Relaxed structures from a DFT study of F on O's site in amorphous In-Ga-Zn oxide (In:Ga:Zn = 2:1:2)

They can include metastable forms and reference structures, such as a clean host or a free molecule. Learned potentials proposed many of the starting structures, and made any amorphous part.

A periodic cell (FGa14In28O90Zn28, charge +1), relaxed in r2SCAN:
161
Lattice="12.817 0 0 0 12.817 0 0 0 12.817" pbc="T T T"
Zn 6.21 0.722 0.007
O 2.195 5.975 0.1
Ga 3.262 7.504 0.078
Zn 8.385 7.903 0.118
Ga 0.662 12.761 0.145
In 3.505 1.766 0.193
O 2.33 9.041 0.163
O 5.854 8.997 0.402
O 7.013 11.814 0.622
Zn 10.641 10.953 0.653
O 7.65 6.226 0.803
O 8.836 9.638 0.759
O 2.312 3.361 0.898
O 11.934 9.466 0.913
O 11.899 12.462 0.947
O 2.124 0.473 1.145
O 12.221 2.795 1.185
Zn 11.002 7.78 1.218
O 4.11 11.145 1.282
O 9.135 1.375 1.405
O 5.237 1.778 1.392
Zn 11.052 4.405 1.408
Zn 5.896 7.288 1.397
Ga 5.827 10.536 1.412
O 12.076 6.096 1.452
Zn 11.127 1.204 1.667
Zn 3.006 5.109 1.732
O 3.968 7.098 1.783
Zn 8.225 12.417 2.011
Ga 1.028 2.989 2.095
Ga 2.868 12.013 2.284
O 9.753 11.228 2.548
Zn 0.08 9.661 2.574
Ga 5.573 2.975 2.71
O 9.727 7.854 2.661
Ga 8.848 9.555 2.719
O 1.285 11.196 2.742
O 4.456 4.45 2.789
In 8.17 5.681 2.824
O 7.018 10.154 2.781
O 7.258 3.71 2.897
O 9.894 4.22 2.943
O 1.196 8.184 3.026
O 1.326 4.675 3.067
In 0.292 6.43 3.27
O 6.478 7.059 3.29
Zn 3.106 8.287 3.26
In 8.766 2.279 3.369
O 10.709 1.241 3.589
O 1.31 2.028 3.644
O 7.695 0.425 3.662
O 4.268 9.659 3.933
O 3.309 12.575 3.944
In 4.923 5.856 4.215
In 10.705 12.027 4.215
O 5.338 2.272 4.419
In 6.269 9.078 4.358
O 12.073 10.301 4.354
Zn 12.352 1.729 4.523
Ga 0.805 11.507 4.471
Zn 10.204 7.616 4.578
O 8.717 9.191 4.675
In 3.38 1.665 4.751
Zn 1.166 3.847 4.842
O 8.944 6.081 4.787
O 11.747 6.128 4.783
O 3.333 6.974 4.771
In 10.318 4.456 5.034
Ga 7.432 12.302 5.212
O 12.526 12.783 5.224
O 8.742 2.953 5.443
In 3.838 11.104 5.428
Zn 6.686 3.222 5.527
O 12.171 3.382 5.46
O 6.291 5.195 5.605
O 6.149 10.985 5.565
O 9.23 11.904 5.696
O 2.679 3.302 5.788
O 1.716 10.741 5.835
Zn 7.591 6.724 5.936
O 6.271 8.096 6.16
O 3.812 0.295 6.437
O 10.996 8.242 6.352
In 9.714 9.952 6.362
In 0.077 9.513 6.49
O 7.246 0.694 6.597
O 0.988 7.646 6.565
In 3.082 7.573 6.758
In 12.168 6.398 6.895
O 3.827 9.62 7.107
In 8.997 1.59 7.172
O 11.022 1.608 7.199
O 10.687 4.771 7.179
O 11.412 10.889 7.235
Zn 12.048 12.758 7.236
O 5.971 3.122 7.366
In 5.427 1.102 7.511
Ga 11.931 3.217 7.478
O 0.587 4.513 7.548
O 3.869 5.772 7.452
In 5.928 9.715 7.46
In 2.683 4.063 7.72
In 5.884 5.199 7.701
Zn 2.496 0.683 7.814
O 7.848 6.231 7.876
F 8.194 10.008 7.885
O 0.666 0.76 8.201
O 5.749 11.662 8.323
O 3.482 2.286 8.478
In 9.21 4.795 8.636
O 8.571 2.907 8.754
O 0.615 9.672 8.767
O 2.771 7.847 8.99
In 2.767 9.992 8.954
O 12.304 6.481 9.09
O 6.17 8.395 9.062
Zn 11.473 10.179 9.121
Zn 7.522 11.693 9.14
O 8.891 0.167 9.245
In 8.182 7.877 9.343
O 2.793 12.097 9.258
O 11.9 3.424 9.405
O 10.174 8.747 9.363
Ga 0.332 4.832 9.546
Zn 0.926 7.821 9.523
O 5.87 1.226 9.596
O 2.21 4.936 9.731
O 5.354 5.008 9.684
Zn 3.809 6.307 9.838
In 4.848 3.03 9.919
O 11.679 11.908 9.941
Zn 7.751 1.709 9.993
In 0.842 12.59 10.049
In 4.842 12.145 10.213
O 9.204 6.047 10.263
In 10.984 7.313 10.603
Ga 10.168 12.68 10.597
O 4.018 10.201 10.7
O 6.741 11.068 10.814
In 5.645 8.878 11.058
O 7.813 8.695 11.267
O 0.09 7.83 11.362
O 10.36 1.482 11.477
In 11.989 2.783 11.501
O 0.17 4.627 11.5
O 4.401 7.227 11.482
O 0.619 1.231 11.578
O 3.763 3.199 11.578
Zn 2.269 4.36 11.739
O 7.435 1.93 11.865
O 1.237 11.329 11.875
O 9.579 11.501 11.865
O 4.479 0.207 12.004
Ga 7.991 10.6 12.124
Zn 8.947 5.477 12.199
Zn 0.557 9.46 12.393
Zn 3.161 10.71 12.41
O 10.165 7.04 12.475
Ga 9.051 2.233 12.604
O 9.918 3.881 12.63
Zn 0.308 6.274 12.625

A periodic cell (FGa14In28O90Zn28, charge +1), relaxed in HSE06:
161
Lattice="12.817 0 0 0 12.817 0 0 0 12.817" pbc="T T T"
Zn 6.227 0.739 0.001
O 2.199 5.96 0.088
Ga 3.268 7.484 0.068
Zn 8.377 7.908 0.117
O 2.327 9.01 0.146
Ga 0.675 12.748 0.143
In 3.512 1.756 0.21
O 5.851 9.002 0.401
O 7.012 11.824 0.638
Zn 10.653 10.954 0.666
O 7.646 6.23 0.82
O 8.819 9.638 0.766
O 2.325 3.343 0.923
O 11.94 9.46 0.922
O 11.918 12.464 0.953
O 2.142 0.451 1.136
O 12.225 2.801 1.191
Zn 10.987 7.779 1.197
O 4.112 11.145 1.288
O 9.135 1.394 1.405
O 5.251 1.812 1.374
Zn 11.039 4.397 1.393
O 12.068 6.095 1.434
Zn 5.889 7.292 1.405
Ga 5.833 10.54 1.407
Zn 11.131 1.209 1.652
Zn 3.004 5.1 1.732
O 3.959 7.101 1.779
Zn 8.229 12.429 2.025
Ga 1.022 3 2.1
Ga 2.875 12.008 2.301
O 9.749 11.227 2.545
Zn 0.091 9.657 2.583
Ga 5.566 2.989 2.705
O 9.731 7.862 2.653
Ga 8.847 9.553 2.723
O 4.481 4.482 2.779
In 8.156 5.678 2.831
O 7.011 10.143 2.784
O 1.298 11.188 2.76
O 9.884 4.231 2.944
O 7.253 3.71 2.952
O 1.179 8.161 3.046
O 1.315 4.688 3.068
In 0.259 6.42 3.248
O 6.474 7.067 3.298
Zn 3.092 8.281 3.278
In 8.781 2.281 3.366
O 10.707 1.23 3.576
O 1.295 2.041 3.646
O 7.705 0.442 3.677
O 4.252 9.668 3.954
O 3.292 12.582 3.964
In 4.923 5.878 4.204
In 10.715 12.023 4.195
O 5.306 2.275 4.397
In 6.247 9.1 4.359
O 12.073 10.312 4.353
Zn 12.339 1.731 4.517
Ga 0.8 11.503 4.479
Zn 10.189 7.62 4.576
O 8.743 9.191 4.671
In 3.378 1.659 4.781
Zn 1.156 3.837 4.835
O 8.93 6.083 4.784
O 11.746 6.134 4.782
O 3.36 6.992 4.801
In 10.314 4.476 5.024
Ga 7.458 12.297 5.216
O 12.521 12.782 5.214
O 8.754 2.967 5.428
In 3.832 11.109 5.439
Zn 6.682 3.248 5.462
O 12.148 3.39 5.452
O 6.26 5.211 5.607
O 6.148 11.005 5.562
O 9.252 11.875 5.657
O 2.654 3.282 5.801
O 1.712 10.738 5.838
Zn 7.567 6.722 5.942
O 6.297 8.141 6.153
In 9.735 9.951 6.347
O 11.015 8.249 6.354
O 3.835 0.296 6.456
In 0.089 9.52 6.511
O 7.299 0.655 6.631
O 0.991 7.657 6.602
In 3.083 7.575 6.777
In 12.168 6.411 6.888
O 3.833 9.623 7.118
In 8.996 1.65 7.158
O 11.015 1.624 7.201
O 10.673 4.79 7.178
O 11.419 10.881 7.236
Zn 12.047 12.768 7.219
O 6.01 3.089 7.304
In 5.469 1.088 7.497
Ga 11.913 3.242 7.459
O 0.575 4.533 7.527
O 3.865 5.769 7.464
In 5.935 9.732 7.457
In 2.663 4.077 7.711
In 5.864 5.138 7.692
Zn 2.524 0.684 7.859
O 7.801 6.221 7.884
F 8.216 10.033 7.862
O 0.681 0.687 8.215
O 5.763 11.66 8.339
O 3.472 2.319 8.464
In 9.18 4.818 8.612
O 8.583 2.929 8.753
O 0.632 9.687 8.781
O 2.775 7.854 8.993
In 2.787 9.988 8.964
O 12.296 6.478 9.085
O 6.191 8.435 9.065
Zn 11.464 10.181 9.117
Zn 7.542 11.685 9.15
O 8.893 0.174 9.292
O 2.811 12.081 9.286
O 11.937 3.404 9.384
In 8.175 7.877 9.352
O 10.161 8.738 9.364
Ga 0.327 4.835 9.532
Zn 0.918 7.827 9.508
O 5.86 1.238 9.577
O 2.196 4.939 9.721
O 5.335 4.952 9.666
Zn 3.814 6.294 9.83
In 4.802 2.997 9.935
Zn 7.75 1.714 9.982
O 11.671 11.887 9.979
In 0.839 12.54 10.051
O 9.198 6.053 10.24
In 4.86 12.136 10.224
In 10.974 7.311 10.589
Ga 10.17 12.681 10.625
O 4.036 10.199 10.708
O 6.753 11.074 10.83
In 5.652 8.877 11.061
O 7.802 8.689 11.266
O 0.071 7.815 11.352
O 10.382 1.49 11.496
In 12.022 2.749 11.454
O 0.164 4.599 11.487
O 4.411 7.225 11.474
O 0.622 1.197 11.563
O 3.717 3.164 11.576
Zn 2.25 4.346 11.735
O 7.453 1.942 11.856
O 1.238 11.312 11.879
O 9.579 11.509 11.894
O 4.507 0.239 11.986
Ga 7.992 10.61 12.142
Zn 8.93 5.485 12.187
Zn 0.552 9.439 12.393
Zn 3.159 10.678 12.42
O 10.15 7.046 12.451
Ga 9.059 2.247 12.602
O 9.887 3.898 12.637
Zn 0.31 6.256 12.609

A periodic cell (FGa14In28O90Zn28, charge -1), relaxed in r2SCAN:
161
Lattice="12.817 0 0 0 12.817 0 0 0 12.817" pbc="T T T"
Zn 6.25 0.89 0.03
In 3.53 1.757 0.144
Ga 3.228 7.481 0.128
Zn 8.221 8.018 0.087
O 2.179 5.943 0.177
Ga 0.782 12.735 0.15
O 2.283 9.007 0.258
O 6.021 8.97 0.374
O 8.808 9.719 0.627
Zn 10.784 11.066 0.642
O 6.993 11.924 0.661
O 11.919 9.479 0.83
O 2.268 3.293 0.853
O 7.604 6.321 0.975
O 12.019 12.549 0.967
O 2.258 0.42 1.122
O 12.147 2.861 1.091
Zn 10.866 7.847 1.179
O 9.162 1.536 1.346
Zn 10.898 4.468 1.297
O 4.179 11.075 1.286
O 5.236 1.867 1.385
O 11.971 6.154 1.412
Zn 5.887 7.224 1.449
Ga 5.905 10.516 1.362
Zn 11.125 1.233 1.668
Zn 2.974 5.032 1.76
O 3.975 7.186 1.813
Zn 8.323 12.623 1.923
Ga 0.949 3.016 2.051
Ga 2.95 11.961 2.285
Zn 0.14 9.64 2.434
O 9.756 11.358 2.412
O 1.337 11.16 2.637
Ga 5.561 3.031 2.731
O 9.678 8.056 2.705
Ga 8.857 9.727 2.667
O 4.493 4.547 2.778
O 7.017 10.114 2.804
O 7.257 3.726 2.926
In 8.147 5.697 2.908
O 9.93 4.271 2.991
O 1.322 4.663 2.97
O 1.135 8.181 3.149
In 0.242 6.405 3.173
Zn 3.06 8.307 3.242
In 8.804 2.339 3.38
O 6.417 7.082 3.396
O 7.608 0.514 3.547
O 10.623 1.104 3.562
O 1.177 1.986 3.552
O 4.139 9.776 3.901
O 3.15 12.59 3.98
O 12.117 10.303 4.168
In 4.907 5.837 4.34
In 6.048 9.066 4.291
In 10.565 11.812 4.312
Zn 12.285 1.601 4.437
O 5.19 2.298 4.387
Ga 0.819 11.545 4.351
In 3.23 1.711 4.74
Zn 10.007 7.991 4.673
O 9.188 9.845 4.713
O 9.044 6.214 4.798
O 3.391 7.104 4.795
Zn 0.873 3.994 4.882
O 12.295 5.592 4.882
In 10.364 4.491 5.077
Ga 7.329 12.451 5.114
O 12.453 12.678 5.21
O 8.778 2.986 5.439
In 3.752 11.147 5.482
O 6.115 11.079 5.496
Zn 6.572 3.05 5.626
O 12.039 3.1 5.561
O 6.353 5.091 5.605
O 2.485 3.365 5.667
O 1.655 10.67 5.724
O 9.148 12.348 5.815
Zn 7.642 6.701 6.053
O 11.294 7.973 6.051
O 6.29 8.135 6.084
In 12.752 9.44 6.113
O 7.048 1.01 6.338
O 3.729 0.318 6.458
In 3.124 7.656 6.795
In 12.302 6.35 6.898
O 1.042 7.829 6.933
In 9.218 10.323 6.862
In 9.033 1.462 6.992
O 3.922 9.694 7.133
O 10.723 4.716 7.199
F 8.851 8.144 7.17
O 11.35 10.726 7.186
Zn 12.01 12.637 7.209
O 3.853 5.758 7.25
O 5.483 3.063 7.377
In 6.072 9.785 7.393
O 11.008 1.484 7.473
Ga 11.922 3.129 7.495
O 0.595 4.509 7.517
In 5.401 0.941 7.555
In 2.679 4.071 7.611
In 5.811 5.116 7.683
Zn 2.481 0.647 7.94
O 7.734 5.936 7.927
O 0.668 0.381 8.229
O 5.897 11.705 8.372
O 8.359 2.771 8.539
O 3.108 2.335 8.629
In 9.206 4.581 8.591
O 2.874 7.871 9.02
O 6.323 8.503 8.995
In 2.921 9.986 9.043
Zn 7.822 11.274 9.011
O 12.374 6.5 9.081
Zn 11.481 10.135 9.12
In 8.246 7.64 9.233
O 8.811 0.096 9.344
O 0.751 9.919 9.283
O 2.973 12.071 9.344
O 12.045 3.357 9.392
Zn 0.946 7.903 9.395
Ga 0.374 4.843 9.525
O 5.758 1.242 9.609
O 10.124 8.819 9.58
O 2.232 4.98 9.723
O 5.239 5.008 9.655
In 4.688 3.028 9.813
Zn 7.674 1.615 9.913
Zn 3.764 6.293 9.912
O 11.587 11.847 10.032
In 0.848 12.216 10.041
O 9.478 5.896 10.101
In 5.003 12.081 10.274
Ga 10.176 0.003 10.6
In 11.029 7.279 10.618
O 4.201 10.144 10.791
O 7.027 10.744 10.788
In 5.773 8.678 11.038
O 7.517 7.444 11.2
O 10.394 1.684 11.395
In 12.213 2.671 11.447
O 0.143 7.75 11.361
O 0.74 1.083 11.501
O 0.216 4.596 11.493
O 4.339 7.209 11.533
O 3.829 3.251 11.609
Zn 2.298 4.371 11.739
O 7.478 1.936 11.793
O 1.31 11.25 11.948
O 4.607 0.194 12.033
Zn 8.683 5.707 12.018
O 9.614 11.896 12.097
Ga 8.08 10.951 12.247
Zn 0.56 9.409 12.29
O 10.059 7.134 12.439
Zn 3.214 10.591 12.436
Ga 9.059 2.4 12.532
Zn 0.292 6.234 12.627
O 9.611 4.127 12.681

A periodic cell (FGa14In28O90Zn28, charge -1), relaxed in HSE06:
161
Lattice="12.817 0 0 0 12.817 0 0 0 12.817" pbc="T T T"
Zn 6.268 0.903 0.016
Ga 3.237 7.462 0.115
Zn 8.223 8.014 0.075
Ga 0.789 12.731 0.144
In 3.545 1.747 0.163
O 2.188 5.927 0.16
O 2.288 8.981 0.229
O 6.016 8.979 0.369
O 8.796 9.713 0.637
Zn 10.8 11.069 0.666
O 6.999 11.931 0.673
O 11.93 9.477 0.849
O 2.284 3.273 0.879
O 7.611 6.327 0.991
O 12.037 12.552 0.977
O 2.269 0.404 1.113
O 12.156 2.864 1.113
Zn 10.863 7.845 1.169
O 9.162 1.548 1.345
Zn 10.901 4.457 1.298
O 4.179 11.074 1.293
O 5.257 1.896 1.365
O 11.974 6.153 1.409
Ga 5.909 10.522 1.358
Zn 5.893 7.239 1.453
Zn 11.13 1.236 1.663
Zn 2.974 5.017 1.757
O 3.975 7.185 1.802
Zn 8.33 12.631 1.935
Ga 0.953 3.013 2.061
Ga 2.957 11.965 2.299
O 9.752 11.354 2.422
Zn 0.16 9.638 2.451
Ga 5.566 3.044 2.723
O 9.693 8.072 2.708
Ga 8.854 9.724 2.666
O 1.351 11.167 2.67
O 4.513 4.565 2.768
O 7.012 10.105 2.802
O 7.26 3.73 2.946
In 8.141 5.693 2.91
O 9.921 4.279 2.993
O 1.323 4.668 2.968
O 1.138 8.152 3.135
In 0.233 6.392 3.167
Zn 3.063 8.288 3.255
In 8.811 2.344 3.374
O 6.418 7.1 3.4
O 7.617 0.526 3.557
O 10.615 1.099 3.556
O 1.168 2 3.571
O 4.13 9.772 3.924
O 3.201 12.607 3.979
O 12.113 10.301 4.179
In 4.923 5.853 4.313
In 6.04 9.087 4.296
In 10.557 11.808 4.313
Zn 12.268 1.6 4.443
O 5.18 2.312 4.371
Ga 0.796 11.536 4.367
Zn 10 7.996 4.677
O 9.193 9.855 4.72
In 3.247 1.707 4.768
O 9.029 6.215 4.79
O 3.424 7.102 4.82
Zn 0.876 3.973 4.868
O 12.288 5.597 4.872
In 10.363 4.508 5.066
Ga 7.337 12.454 5.117
O 12.432 12.673 5.206
O 8.784 2.998 5.421
O 6.111 11.095 5.497
In 3.74 11.151 5.484
Zn 6.566 3.062 5.604
O 12.025 3.115 5.551
O 6.325 5.111 5.612
O 2.479 3.348 5.683
O 1.646 10.68 5.731
O 9.155 12.355 5.809
O 11.309 7.966 6.039
Zn 7.626 6.705 6.059
O 6.32 8.181 6.079
In 12.743 9.442 6.122
O 7.065 1.005 6.343
O 3.737 0.315 6.474
In 3.114 7.656 6.803
In 12.311 6.357 6.886
O 1.044 7.832 6.903
In 9.206 10.325 6.855
In 9.042 1.489 6.956
O 3.917 9.695 7.137
O 10.707 4.724 7.19
F 8.87 8.126 7.184
O 11.342 10.715 7.19
Zn 12.007 12.64 7.209
O 5.508 3.049 7.348
O 3.835 5.767 7.301
O 11.006 1.496 7.449
In 6.063 9.802 7.391
In 5.419 0.939 7.545
Ga 11.902 3.148 7.478
O 0.582 4.526 7.503
In 2.655 4.085 7.609
In 5.787 5.089 7.68
O 7.691 5.94 7.935
Zn 2.485 0.648 7.968
O 0.675 0.331 8.238
O 5.898 11.707 8.384
O 8.398 2.772 8.526
O 3.11 2.357 8.603
In 9.176 4.604 8.56
O 2.863 7.881 9.014
O 6.346 8.548 9.002
In 2.923 9.983 9.046
Zn 7.819 11.277 9.04
O 12.371 6.502 9.073
Zn 11.461 10.141 9.122
In 8.237 7.647 9.234
O 0.759 9.916 9.294
O 8.814 0.086 9.39
O 12.068 3.348 9.37
Zn 0.943 7.904 9.422
O 2.974 12.06 9.356
Ga 0.364 4.848 9.516
O 5.754 1.251 9.591
O 5.225 4.967 9.646
O 10.114 8.813 9.591
O 2.214 4.981 9.72
In 4.664 3.006 9.819
Zn 7.68 1.622 9.895
Zn 3.764 6.284 9.892
In 0.841 12.183 10.045
O 9.47 5.897 10.076
O 11.583 11.837 10.055
In 4.993 12.086 10.271
In 11.014 7.273 10.604
Ga 10.178 12.81 10.63
O 4.208 10.149 10.785
O 7.034 10.74 10.813
In 5.777 8.686 11.038
O 7.508 7.441 11.192
O 10.412 1.679 11.412
In 12.225 2.649 11.4
O 0.115 7.735 11.363
O 0.727 1.063 11.49
O 0.204 4.569 11.484
O 4.341 7.218 11.511
O 3.782 3.202 11.592
Zn 2.282 4.353 11.732
O 7.497 1.948 11.778
O 4.63 0.212 12.019
Zn 8.684 5.706 12.01
O 1.308 11.242 11.951
O 9.622 11.888 12.124
Zn 0.556 9.392 12.299
Ga 8.085 10.954 12.266
O 10.056 7.135 12.424
Zn 3.214 10.572 12.439
Ga 9.068 2.406 12.529
Zn 0.296 6.213 12.622
O 9.604 4.13 12.684
